Relaxed crystal structures

BaNiSn (Pnma), relaxed in r2SCAN:
{"group": "Pnma", "cell": {"a": 8.138, "b": 5.019, "c": 7.362}, "sites": [["Ba", "4c", 0.0373, 0.25, 0.1627], ["Ni", "4c", 0.3397, 0.25, 0.8996], ["Sn", "4c", 0.1607, 0.25, 0.5993]]}

CsNiGe (Pnma), relaxed in r2SCAN:
{"group": "Pnma", "cell": {"a": 6.758, "b": 4.222, "c": 13.474}, "sites": [["Cs", "4c", 0.5913, 0.25, 0.1517], ["Ni", "4c", 0.0574, 0.25, 0.0459], ["Ge", "4c", 0.8934, 0.25, 0.8997]]}

BaNiGa (Pnma), relaxed in r2SCAN:
{"group": "Pnma", "cell": {"a": 5.878, "b": 4.245, "c": 12.39}, "sites": [["Ba", "4c", 0.6143, 0.25, 0.145], ["Ni", "4c", 0.0836, 0.25, 0.0419], ["Ga", "4c", 0.8757, 0.25, 0.8793]]}

RaNiSi (Cmce), relaxed in r2SCAN:
{"group": "Cmce", "cell": {"a": 10.65, "b": 7.607, "c": 7.6}, "sites": [["Ra", "8d", 0.3106, 0, 0], ["Ni", "8f", 0, 0.1201, 0.1201], ["Si", "8f", 0, 0.8277, 0.1726]]}

SrNiGe (Cmce), relaxed in r2SCAN:
{"group": "Cmce", "cell": {"a": 9.42, "b": 7.653, "c": 7.649}, "sites": [["Sr", "8d", 0.3071, 0, 0], ["Ni", "8f", 0, 0.1172, 0.117], ["Ge", "8f", 0, 0.8231, 0.1775]]}

RaNiSi (C2/m), relaxed in r2SCAN:
{"group": "C2/m", "cell": {"a": 12.717, "b": 4.134, "c": 6.206, "beta": 104.81}, "sites": [["Ra", "4i", 0.4002, 0, 0.6952], ["Ni", "4i", 0.2906, 0, 0.1137], ["Si", "4i", 0.1404, 0, 0.8264]]}
